Relaxed crystal structures

Cu4O4TeS (P4/mmm), relaxed in r2SCAN+rVV10:
{"group": "P4/mmm", "cell": {"a": 6.494, "c": 3.101}, "sites": [["Cu", "4l", 0.2766, 0, 0], ["O", "4n", 0.196, 0.5, 0], ["Te", "1c", 0.5, 0.5, 0], ["S", "1b", 0, 0, 0.5]]}

Cu4O4TeS (P213), relaxed in r2SCAN+rVV10:
{"group": "P2_13", "cell": {"a": 8.274}, "sites": [["Te", "4a", 0.1404, 0.1404, 0.1404], ["S", "4a", 0.8805, 0.8805, 0.8805], ["O", "4a", 0.7784, 0.7784, 0.7784], ["O", "12b", 1.0039, 0.7803, 0.9665], ["Cu", "4a", 0.3128, 0.3128, 0.3128], ["Cu", "12b", 0.3574, 0.2783, 0.9709]]}

Cu4O4TeS (P4/n), relaxed in r2SCAN+rVV10:
{"group": "P4/n", "origin": 2, "cell": {"a": 6.341, "c": 6.866}, "sites": [["Te", "2c", 0.25, 0.25, 0.6545], ["S", "2a", 0.25, 0.75, 0], ["Cu", "8g", 0.5267, 0.3477, 0.3955], ["O", "8g", 0.5627, 0.2882, 0.1229]]}

Cu4O4TeS (P1), relaxed in r2SCAN+rVV10:
{"group": "P1", "cell": {"a": 4.757, "b": 4.307, "c": 7.556, "alpha": 79.17, "beta": 93.88, "gamma": 116.11}, "sites": [["Cu", "1a", 0.5, 0, 0.99], ["Cu", "1a", 0.0502, 0.0455, -0.3802], ["Cu", "1a", 0.2721, 0.4439, -0.1616], ["Cu", "1a", 0.7027, 0.3231, 0.6939], ["Te", "1a", -0.1134, -0.2793, 0.9375], ["S", "1a", 0.4531, 0.7473, 0.413], ["O", "1a", 0.7376, 0.6857, 0.4498], ["O", "1a", 0.4954, 1.0099, 0.2511], ["O", "1a", 0.1764, 0.4142, 0.4016], ["O", "1a", 0.4067, 0.8874, 0.5733]]}

Cu4O4TeS (P-1), relaxed in r2SCAN+rVV10:
{"group": "P-1", "cell": {"a": 9.314, "b": 4.313, "c": 7.835, "alpha": 94.93, "beta": 116.83, "gamma": 74.73}, "sites": [["Te", "2i", 0.8463, 0.7716, 0.1511], ["Cu", "2i", 0.0575, 0.2498, 0.1031], ["Cu", "2i", 0.2682, 0.7186, 0.0697], ["Cu", "2i", 0.44, 0.1223, 0.1177], ["Cu", "2i", 0.6078, 0.5286, 0.1548], ["S", "2i", 0.2852, 0.8469, 0.4776], ["O", "2i", 0.1377, 0.111, 0.3677], ["O", "2i", 0.3377, 0.6395, 0.345], ["O", "2i", 0.4211, 0.9909, 0.6155], ["O", "2i", 0.2393, 0.6575, 0.5847]]}

Cu4O4TeS (P-1), relaxed in r2SCAN+rVV10:
{"group": "P-1", "cell": {"a": 4.878, "b": 4.653, "c": 13.304, "alpha": 78.79, "beta": 96.96, "gamma": 119.45}, "sites": [["Cu", "1a", 0, 0, 0], ["Cu", "1f", 0.5, 0, 0.5], ["Cu", "2i", 0.3266, 0.6531, 0.0003], ["Cu", "2i", 0.6819, 0.6001, 0.1544], ["Cu", "2i", 0.0082, 0.2678, 0.1517], ["Te", "2i", 0.3397, 0.933, 0.1586], ["S", "2i", 0.8876, 0.8349, 0.3674], ["O", "2i", 0.979, 0.1647, 0.3032], ["O", "2i", 0.681, 0.5621, 0.3071], ["O", "2i", 0.1694, 0.7931, 0.4013], ["O", "2i", 0.7205, 0.7984, 0.4575]]}

Cu4O4TeS (P1), relaxed in r2SCAN+rVV10:
{"group": "P1", "cell": {"a": 4.881, "b": 4.65, "c": 13.039, "alpha": 92.42, "beta": 89.59, "gamma": 119.27}, "sites": [["Cu", "1a", 0, 0.025, 0], ["Cu", "1a", 0.326, 0.6866, 0.0006], ["Cu", "1a", 0.6762, 0.3602, 0.0002], ["Cu", "1a", 0.4965, 0.3701, 0.5003], ["Cu", "1a", 0.6818, 0.7247, 0.1576], ["Cu", "1a", 0.3154, 1.0094, 0.8433], ["Cu", "1a", 0.0045, 0.3861, 0.1516], ["Cu", "1a", 0.9927, 0.3466, 0.8488], ["Te", "1a", 0.3397, 0.0611, 0.158], ["Te", "1a", 0.6533, 0.678, 0.8426], ["S", "1a", 0.8864, 0.1097, 0.3691], ["S", "1a", 0.1069, 0.6306, 0.6315], ["O", "1a", 0.9773, 0.3925, 0.3024], ["O", "1a", 0.0161, 0.3477, 0.6981], ["O", "1a", 0.6805, 0.7942, 0.3112], ["O", "1a", 0.3128, 0.946, 0.6893], ["O", "1a", 0.169, 0.0934, 0.4025], ["O", "1a", 0.8242, 0.6467, 0.5981], ["O", "1a", 0.7208, 0.1413, 0.4593], ["O", "1a", 0.2723, 0.599, 0.5412]]}

Cu4O4TeS (P1), relaxed in r2SCAN+rVV10:
{"group": "P1", "cell": {"a": 4.912, "b": 4.602, "c": 13.196, "alpha": 82.96, "beta": 89.52, "gamma": 119.41}, "sites": [["Cu", "1a", 0, 0.035, 0], ["Cu", "1a", 0.335, 0.7029, 0.0004], ["Cu", "1a", 0.6656, 0.367, 0.0002], ["Cu", "1a", 0.3274, 0.0545, 0.5001], ["Cu", "1a", 0.6346, 0.6488, 0.1529], ["Cu", "1a", 0.0237, 0.4521, 0.8479], ["Cu", "1a", 0.9544, 0.3083, 0.1505], ["Cu", "1a", 0.7039, 0.7933, 0.8495], ["Te", "1a", 0.2872, 0.9761, 0.1637], ["Te", "1a", 0.3678, 0.13, 0.8367], ["S", "1a", 0.7649, 0.8847, 0.3671], ["S", "1a", 0.89, 0.2243, 0.6331], ["O", "1a", 0.8874, 0.2167, 0.3024], ["O", "1a", 0.7672, 0.892, 0.6978], ["O", "1a", 0.5824, 0.6087, 0.3058], ["O", "1a", 0.0723, 0.5001, 0.6945], ["O", "1a", 0.0261, 0.8358, 0.4043], ["O", "1a", 0.6289, 0.2733, 0.5959], ["O", "1a", 0.5629, 0.854, 0.4548], ["O", "1a", 0.092, 0.255, 0.5454]]}

Cu4O4TeS (P1), relaxed in r2SCAN+rVV10:
{"group": "P1", "cell": {"a": 4.622, "b": 4.844, "c": 13.468, "alpha": 85.59, "beta": 96.57, "gamma": 116.68}, "sites": [["Cu", "1a", 0, 0, 0], ["Cu", "1a", 0.3045, 0.6286, 0.0006], ["Cu", "1a", 0.6607, 0.3122, 0.0003], ["Te", "1a", 0.3987, -0.0229, 0.153], ["Cu", "1a", 0.7045, 0.6331, 0.1532], ["Cu", "1a", 0.0552, 0.2939, 0.1487], ["Te", "1a", 0.6378, 0.6627, 0.8504], ["Cu", "1a", 0.2799, -0.0064, 0.8477], ["Cu", "1a", -0.0235, 0.3322, 0.8491], ["Cu", "1a", 0.7832, 0.8142, 0.5004], ["S", "1a", 0.0403, 0.4578, 0.3763], ["O", "1a", -0.0548, 0.4649, 0.2618], ["O", "1a", 0.3636, 0.4759, 0.3884], ["O", "1a", 1.0381, 0.7369, 0.4116], ["O", "1a", 0.7871, 0.167, 0.4134], ["S", "1a", 0.522, 0.1713, 0.623], ["O", "1a", 0.5993, 1.1655, 0.7384], ["O", "1a", 0.1989, 0.1527, 0.6062], ["O", "1a", 0.5288, 0.892, 0.5894], ["O", "1a", 0.7808, 0.4618, 0.588]]}

Cu4O4TeS (P21/c), relaxed in r2SCAN+rVV10:
{"group": "P2_1/c", "cell": {"a": 14.618, "b": 4.292, "c": 8.641, "beta": 100.34}, "sites": [["Cu", "4e", 0.0439, 0.2522, 0.2317], ["Cu", "4e", 0.0447, 0.7493, 0.0451], ["Cu", "4e", 0.1358, 0.2522, 0.511], ["Cu", "4e", 0.4532, 0.694, 0.9105], ["O", "4e", 0.2705, 0.1478, 0.11], ["O", "4e", 0.3527, 0.5346, 0.9897], ["O", "4e", 0.3601, 0.5283, 0.2751], ["O", "4e", 0.4392, 0.1297, 0.1496], ["Te", "4e", 0.1491, 0.7447, 0.8227], ["S", "4e", 0.3547, 0.1605, 0.6328]]}
